Relaxed structures from a DFT study of C2H6 adsorbed on α-cristobalite SiO2(101) with 4.9 single silanols per nm²

They can include metastable forms and reference structures, such as a clean host or a free molecule. Learned potentials proposed many of the starting structures, and made any amorphous part.

A slab (C2H22O64Si32), relaxed in r2SCAN+rVV10 with the first 40 atoms held:
120
Lattice="12.8567 0 0 -2.0524 12.6918 0 0 0 29" pbc="T T F"
H 7.08 2.814 5
H 3.353 5.987 5
H -0.375 9.16 5
H 8.755 12.333 5
H 1.73 0.184 5.474
H 10.859 3.357 5.474
H 7.132 6.53 5.474
H 3.405 9.703 5.474
O 5.86 1.102 6.332
O 2.133 4.275 6.332
O 11.262 7.448 6.332
O 7.535 10.621 6.332
Si 6.589 2.542 6.355
Si 2.862 5.715 6.355
Si -0.866 8.888 6.355
Si 8.264 12.061 6.355
Si 2.254 0.294 6.843
O 9.267 0.518 6.773
Si 11.383 3.467 6.843
O 5.539 3.691 6.773
Si 7.656 6.64 6.843
O 1.812 6.864 6.773
Si 3.929 9.813 6.843
O 10.941 10.037 6.773
O 0 2.816 6.898
O 9.129 5.989 6.898
O 5.402 9.162 6.898
O 1.675 12.335 6.898
Si 5.232 0.017 7.345
O 2.383 1.84 7.29
Si 1.505 3.19 7.345
O 11.512 5.013 7.29
Si 10.634 6.363 7.345
O 7.785 8.186 7.29
Si 6.907 9.536 7.345
O 4.058 11.358 7.29
O 7.806 2.577 7.414
O 4.078 5.75 7.414
O 0.351 8.923 7.414
O 9.48 12.096 7.414
Si 9.105 1.718 7.853
O 10.407 2.675 7.864
Si 5.378 4.892 7.854
O 6.679 5.848 7.863
Si 1.651 8.065 7.853
O 2.953 9.02 7.863
Si 10.781 11.239 7.851
O -0.775 12.195 7.863
O 5.248 0.658 8.824
O 1.521 3.833 8.823
O 10.642 7.004 8.825
O 6.924 10.175 8.825
O 8.916 1.139 9.35
O 5.19 4.318 9.353
O 1.459 7.494 9.354
O 10.596 10.668 9.351
O 0.041 2.189 10.239
O 5.446 8.528 10.242
O 1.727 11.699 10.243
Si 4.567 0.424 10.262
Si 0.837 3.599 10.261
O 9.17 5.361 10.252
Si 9.965 6.773 10.267
Si 6.238 9.941 10.262
O 3.553 1.637 10.587
O -0.174 4.814 10.587
O 8.959 7.992 10.601
O 5.227 11.158 10.584
Si 9.377 1.361 10.888
Si 5.649 4.535 10.893
Si 1.92 7.708 10.893
Si 11.055 10.895 10.888
O 10.847 0.755 11.153
O 9.493 2.929 11.246
O 7.118 3.929 11.159
O 3.391 7.103 11.152
O -0.335 10.285 11.158
O 5.764 6.103 11.258
O 2.034 9.275 11.265
O -1.681 12.462 11.253
O 5.724 0.446 11.393
Si 12.393 1.145 11.38
O 1.994 3.615 11.392
Si 8.666 4.308 11.387
O 11.127 6.791 11.393
Si 4.938 7.483 11.381
O 7.39 9.96 11.398
Si 1.215 10.659 11.385
Si 3.318 2.754 11.741
Si -0.407 5.927 11.744
Si 8.724 9.116 11.746
Si 4.996 12.274 11.739
O 8.318 0.579 11.831
O 4.586 3.753 11.832
O 0.864 6.922 11.834
O 9.986 10.122 11.822
O -0.229 1.828 12.841
O 5.173 8.166 12.843
O 1.458 11.346 12.844
O 8.907 4.97 12.854
H 0.675 1.778 13.181
O 2.968 2.025 13.154
H 9.816 4.936 13.182
O -0.759 5.196 13.156
H 6.074 8.107 13.19
O 8.389 8.413 13.175
H 2.365 11.302 13.177
O 4.643 11.544 13.152
H 3.363 1.163 13.326
H -0.368 4.332 13.324
H -1.131 8.615 13.3
H 5.042 10.684 13.325
H 8.865 7.61 13.41
H -0.998 10.992 14.136
C -0.805 8.839 14.317
H 0.287 8.827 14.316
C -1.348 10.183 14.781
H 10.417 10.197 14.768
H -1.139 8.025 14.964
H -1.023 10.413 15.798

A slab (C2H22O64Si32), relaxed in r2SCAN+rVV10 with the first 40 atoms held:
120
Lattice="12.8567 0 0 -2.0524 12.6918 0 0 0 29" pbc="T T F"
H 7.08 2.814 5
H 3.353 5.987 5
H -0.375 9.16 5
H 8.755 12.333 5
H 1.73 0.184 5.474
H 10.859 3.357 5.474
H 7.132 6.53 5.474
H 3.405 9.703 5.474
O 5.86 1.102 6.332
O 2.133 4.275 6.332
O 11.262 7.448 6.332
O 7.535 10.621 6.332
Si 6.589 2.542 6.355
Si 2.862 5.715 6.355
Si -0.866 8.888 6.355
Si 8.264 12.061 6.355
Si 2.254 0.294 6.843
O 9.267 0.518 6.773
Si 11.383 3.467 6.843
O 5.539 3.691 6.773
Si 7.656 6.64 6.843
O 1.812 6.864 6.773
Si 3.929 9.813 6.843
O 10.941 10.037 6.773
O 0 2.816 6.898
O 9.129 5.989 6.898
O 5.402 9.162 6.898
O 1.675 12.335 6.898
Si 5.232 0.017 7.345
O 2.383 1.84 7.29
Si 1.505 3.19 7.345
O 11.512 5.013 7.29
Si 10.634 6.363 7.345
O 7.785 8.186 7.29
Si 6.907 9.536 7.345
O 4.058 11.358 7.29
O 7.806 2.577 7.414
O 4.078 5.75 7.414
O 0.351 8.923 7.414
O 9.48 12.096 7.414
Si 9.106 1.718 7.854
O 10.407 2.675 7.864
Si 5.378 4.892 7.854
O 6.68 5.848 7.863
Si 1.652 8.066 7.851
O 2.953 9.022 7.863
Si 10.78 11.237 7.853
O -0.775 12.194 7.863
O 5.248 0.66 8.823
O 1.513 3.831 8.825
O 10.65 7.002 8.825
O 6.923 10.178 8.824
O 10.59 10.658 9.35
O 8.917 1.144 9.353
O 5.186 4.322 9.354
O 1.466 7.495 9.35
O 9.173 5.355 10.241
O 5.454 8.527 10.243
O 1.715 11.709 10.239
Si 4.564 0.427 10.261
O 0.041 2.188 10.253
Si 0.835 3.6 10.267
Si 9.965 6.768 10.261
Si 6.242 9.943 10.262
O 3.554 1.643 10.587
O -0.17 4.819 10.6
O 8.954 7.985 10.584
O 5.228 11.156 10.587
Si 9.376 1.362 10.893
Si 5.647 4.536 10.893
Si 1.925 7.723 10.887
Si 11.051 10.88 10.888
O 10.845 0.756 11.159
O 7.118 3.93 11.152
O 3.393 7.113 11.158
O -0.335 10.274 11.152
O -1.689 12.448 11.246
O 9.491 2.93 11.258
O 5.762 6.103 11.265
O 2.047 9.29 11.252
O 5.721 0.442 11.393
Si 12.393 1.135 11.387
O 1.997 3.619 11.393
Si 8.665 4.31 11.381
O 11.116 6.787 11.398
Si 4.942 7.487 11.385
O 7.399 9.965 11.393
Si 1.211 10.664 11.38
Si 3.32 2.755 11.744
Si -0.405 5.943 11.746
Si 8.723 9.101 11.739
Si 4.993 12.272 11.741
O 8.313 0.58 11.832
O 4.591 3.75 11.834
O 0.856 6.95 11.822
O 9.992 10.098 11.831
O 8.9 4.992 12.843
O 5.185 8.173 12.844
O 1.445 11.346 12.841
O -0.223 1.797 12.855
H 0.687 1.763 13.182
O 2.968 2.024 13.156
H 9.8 4.934 13.19
O -0.74 5.24 13.175
H 6.093 8.13 13.176
O 8.37 8.371 13.152
H 2.349 11.297 13.182
O 4.642 11.543 13.154
H 3.359 1.16 13.324
H 2.584 5.445 13.304
H 8.768 7.511 13.325
H 5.038 10.682 13.326
H -0.261 4.441 13.412
H 2.721 7.823 14.137
C 2.908 5.67 14.322
H 4 5.656 14.324
H 1.276 7.034 14.766
C 2.367 7.017 14.782
H 2.57 4.858 14.969
H 2.69 7.247 15.799

A slab (C2H22O64Si32), relaxed in r2SCAN+rVV10 with the first 40 atoms held:
120
Lattice="12.8567 0 0 -2.0524 12.6918 0 0 0 29" pbc="T T F"
H 7.08 2.814 5
H 3.353 5.987 5
H -0.375 9.16 5
H 8.755 12.333 5
H 1.73 0.184 5.474
H 10.859 3.357 5.474
H 7.132 6.53 5.474
H 3.405 9.703 5.474
O 5.86 1.102 6.332
O 2.133 4.275 6.332
O 11.262 7.448 6.332
O 7.535 10.621 6.332
Si 6.589 2.542 6.355
Si 2.862 5.715 6.355
Si -0.866 8.888 6.355
Si 8.264 12.061 6.355
Si 2.254 0.294 6.843
O 9.267 0.518 6.773
Si 11.383 3.467 6.843
O 5.539 3.691 6.773
Si 7.656 6.64 6.843
O 1.812 6.864 6.773
Si 3.929 9.813 6.843
O 10.941 10.037 6.773
O 0 2.816 6.898
O 9.129 5.989 6.898
O 5.402 9.162 6.898
O 1.675 12.335 6.898
Si 5.232 0.017 7.345
O 2.383 1.84 7.29
Si 1.505 3.19 7.345
O 11.512 5.013 7.29
Si 10.634 6.363 7.345
O 7.785 8.186 7.29
Si 6.907 9.536 7.345
O 4.058 11.358 7.29
O 7.806 2.577 7.414
O 4.078 5.75 7.414
O 0.351 8.923 7.414
O 9.48 12.096 7.414
Si 10.782 11.24 7.85
Si 9.105 1.718 7.852
O 10.406 2.675 7.863
Si 5.377 4.891 7.854
O 6.679 5.848 7.863
Si 1.651 8.065 7.853
O 2.953 9.021 7.864
O -0.774 12.196 7.862
O 5.249 0.659 8.823
O 1.53 3.84 8.819
O 10.628 6.999 8.83
O 6.922 10.172 8.827
O 8.918 1.124 9.342
O 5.185 4.314 9.351
O 1.459 7.495 9.354
O 10.606 10.67 9.351
O 0.032 2.205 10.222
O 5.441 8.529 10.248
O 1.732 11.703 10.249
Si 4.571 0.428 10.263
Si 0.839 3.609 10.252
O 9.152 5.385 10.287
Si 9.96 6.787 10.282
Si 6.235 9.941 10.263
O 3.555 1.639 10.588
O -0.167 4.829 10.573
O 8.979 8.024 10.625
O 5.226 11.161 10.583
Si 9.383 1.359 10.877
Si 5.649 4.529 10.889
Si 1.924 7.71 10.892
Si 11.07 10.916 10.883
O 10.855 0.755 11.146
O 3.391 7.097 11.149
O 9.499 2.931 11.21
O 7.112 3.911 11.15
O -0.329 10.293 11.171
O -1.658 12.487 11.23
O 5.768 6.098 11.251
O 2.041 9.277 11.262
O 5.73 0.452 11.393
Si 12.398 1.158 11.364
O 1.99 3.615 11.389
Si 8.658 4.298 11.394
O 11.133 6.793 11.397
Si 4.939 7.476 11.382
O 7.383 9.961 11.403
Si 1.224 10.661 11.391
Si 3.316 2.756 11.739
Si -0.402 5.929 11.74
Si 5.001 12.279 11.737
O 8.326 0.582 11.827
O 4.582 3.757 11.832
O 0.864 6.933 11.837
Si 8.737 9.156 11.763
O 9.993 10.172 11.829
O -0.222 1.844 12.825
O 5.171 8.148 12.848
O 8.876 4.899 12.885
O 1.47 11.338 12.854
H 0.685 1.798 13.16
O 2.96 2.029 13.153
H 9.788 4.939 13.2
O -0.731 5.183 13.15
H 6.056 8.052 13.22
O 8.417 8.498 13.213
H 2.382 11.304 13.176
O 4.648 11.553 13.152
H 3.361 1.171 13.33
H -0.382 4.294 13.277
H 5.065 10.704 13.337
H -1.194 8.578 13.354
H 9.115 8.012 13.661
C -1.219 8.41 14.433
H 11.132 7.457 14.615
H 0.779 7.579 14.581
H 0.707 9.326 14.808
H 11.036 9.208 14.874
C 0.189 8.388 15.014
H 0.171 8.246 16.096

A slab (C2H22O64Si32), relaxed in r2SCAN+rVV10 with the first 40 atoms held:
120
Lattice="12.8567 0 0 -2.0524 12.6918 0 0 0 29" pbc="T T F"
H 7.08 2.814 5
H 3.353 5.987 5
H -0.375 9.16 5
H 8.755 12.333 5
H 1.73 0.184 5.474
H 10.859 3.357 5.474
H 7.132 6.53 5.474
H 3.405 9.703 5.474
O 5.86 1.102 6.332
O 2.133 4.275 6.332
O 11.262 7.448 6.332
O 7.535 10.621 6.332
Si 6.589 2.542 6.355
Si 2.862 5.715 6.355
Si -0.866 8.888 6.355
Si 8.264 12.061 6.355
Si 2.254 0.294 6.843
O 9.267 0.518 6.773
Si 11.383 3.467 6.843
O 5.539 3.691 6.773
Si 7.656 6.64 6.843
O 1.812 6.864 6.773
Si 3.929 9.813 6.843
O 10.941 10.037 6.773
O 0 2.816 6.898
O 9.129 5.989 6.898
O 5.402 9.162 6.898
O 1.675 12.335 6.898
Si 5.232 0.017 7.345
O 2.383 1.84 7.29
Si 1.505 3.19 7.345
O 11.512 5.013 7.29
Si 10.634 6.363 7.345
O 7.785 8.186 7.29
Si 6.907 9.536 7.345
O 4.058 11.358 7.29
O 7.806 2.577 7.414
O 4.078 5.75 7.414
O 0.351 8.923 7.414
O 9.48 12.096 7.414
Si 9.105 1.718 7.854
O 10.407 2.674 7.864
Si 5.378 4.892 7.853
O 6.68 5.848 7.863
Si 1.651 8.066 7.852
O 2.953 9.02 7.863
Si 10.78 11.237 7.853
O -0.775 12.194 7.863
O 5.25 0.66 8.823
O 1.515 3.829 8.826
O 10.651 7.003 8.824
O 6.924 10.177 8.824
O 8.916 1.144 9.352
O 5.19 4.323 9.354
O 1.458 7.497 9.352
O 10.589 10.66 9.35
O 9.18 5.351 10.241
O 5.461 8.521 10.242
O 1.724 11.697 10.231
Si 4.566 0.419 10.258
O 0.042 2.185 10.252
Si 0.837 3.596 10.268
Si 9.968 6.767 10.262
Si 6.244 9.939 10.262
O 3.547 1.628 10.586
O -0.167 4.816 10.602
O 8.954 7.981 10.587
O 5.227 11.15 10.589
Si 9.375 1.36 10.893
Si 5.649 4.533 10.894
Si 1.924 7.716 10.888
Si 11.051 10.879 10.889
O 3.393 7.107 11.141
O -0.334 10.274 11.149
O 10.844 0.752 11.156
O 7.121 3.932 11.155
O 9.491 2.927 11.26
O 5.759 6.099 11.275
O 2.044 9.282 11.26
O -1.69 12.447 11.251
O 5.721 0.438 11.391
Si 12.392 1.134 11.387
O 1.999 3.611 11.395
Si 8.67 4.31 11.383
O 11.123 6.79 11.395
Si 4.939 7.484 11.383
O 7.402 9.963 11.393
Si 1.213 10.66 11.377
Si 3.321 2.744 11.741
Si -0.404 5.939 11.748
Si 8.724 9.098 11.741
Si 4.993 12.268 11.741
O 8.313 0.576 11.831
O 4.593 3.738 11.826
O 0.863 6.94 11.831
O 9.995 10.094 11.831
O 8.91 4.994 12.842
O 5.169 8.176 12.842
O 1.448 11.352 12.834
O -0.23 1.8 12.854
H 0.677 1.763 13.187
O 2.977 2.018 13.157
H 9.815 4.943 13.18
O -0.757 5.232 13.171
H 6.074 8.133 13.181
O 8.371 8.369 13.155
H 2.353 11.304 13.173
O 4.641 11.541 13.155
H 3.353 1.145 13.315
H 2.821 5.381 13.308
H 8.761 7.505 13.326
H 5.028 10.675 13.322
H -0.29 4.424 13.405
H 5.151 5.543 14.271
C 2.984 5.669 14.348
H 2.933 6.759 14.39
H 4.37 4.066 14.824
C 4.321 5.155 14.865
H 2.152 5.277 14.938
H 4.487 5.458 15.901
